Relaxed crystal structures

NaCON (R-3c), relaxed in r2SCAN:
{"group": "R-3c", "cell": {"a": 11.684, "c": 6.486}, "sites": [["Na", "18e", 0.4407, 0, 0.25], ["C", "18e", 0.1141, 0, 0.25], ["O", "18e", 0.2237, 0, 0.25], ["N", "18e", 0.8822, 0, 0.25]]}

NaCON (R3m), relaxed in PBE0:
{"group": "R3m", "cell": {"a": 3.647, "c": 15.067}, "sites": [["Na", "3a", 0, 0, 0], ["C", "3a", 0, 0, 0.495], ["O", "3a", 0, 0, 0.5755], ["N", "3a", 0, 0, 0.4168]]}

NaCON (R-3c), relaxed in PBE0:
{"group": "R-3c", "cell": {"a": 11.702, "c": 6.626}, "sites": [["Na", "18e", 0.4402, 0, 0.25], ["C", "18e", 0.1135, 0, 0.25], ["O", "18e", 0.2225, 0, 0.25], ["N", "18e", 0.8829, 0, 0.25]]}

CsCON (R-3c), relaxed in r2SCAN:
{"group": "R-3c", "cell": {"a": 13.508, "c": 8.665}, "sites": [["Cs", "18e", 0.44, 0, 0.25], ["C", "18e", 0.0991, 0, 0.25], ["O", "18e", 0.1945, 0, 0.25], ["N", "18e", 0.8979, 0, 0.25]]}

CsCON (R3c), no spin, relaxed in r2SCAN:
{"group": "R3c", "cell": {"a": 13.17, "c": 9.49}, "sites": [["Cs", "18b", 0.4524, 0.0306, 0.275], ["C", "18b", 0.1015, -0.0003, 0.2239], ["O", "18b", 0.1988, -0.0005, 0.2304], ["N", "18b", 0.8954, 0.0005, 0.2213]]}

CsCON (P4mm), relaxed in r2SCAN:
{"group": "P4mm", "cell": {"a": 3.977, "c": 5.66}, "sites": [["Cs", "1a", 0, 0, 0], ["C", "1b", 0.5, 0.5, 0.4874], ["O", "1b", 0.5, 0.5, 0.7025], ["N", "1b", 0.5, 0.5, 0.2774]]}

RbOCN (P4/mmm), relaxed in r2SCAN:
{"group": "P4/mmm", "cell": {"a": 3.707, "c": 11.034}, "sites": [["Rb", "1a", 0, 0, 0], ["Rb", "1b", 0, 0, 0.5], ["C", "2h", 0.5, 0.5, 0.2576], ["O", "2h", 0.5, 0.5, 0.369], ["N", "2h", 0.5, 0.5, 0.1506]]}

RbOCN (R-3c), relaxed in r2SCAN:
{"group": "R-3c", "cell": {"a": 13.02, "c": 7.936}, "sites": [["Rb", "18e", 0.4393, 0, 0.25], ["C", "18e", 0.1027, 0, 0.25], ["O", "18e", 0.2017, 0, 0.25], ["N", "18e", 0.8942, 0, 0.25]]}

KCON (R-3c), relaxed in r2SCAN:
{"group": "R-3c", "cell": {"a": 12.61, "c": 7.404}, "sites": [["K", "18e", 0.4407, 0, 0.25], ["C", "18e", 0.106, 0, 0.25], ["O", "18e", 0.2081, 0, 0.25], ["N", "18e", 0.8908, 0, 0.25]]}
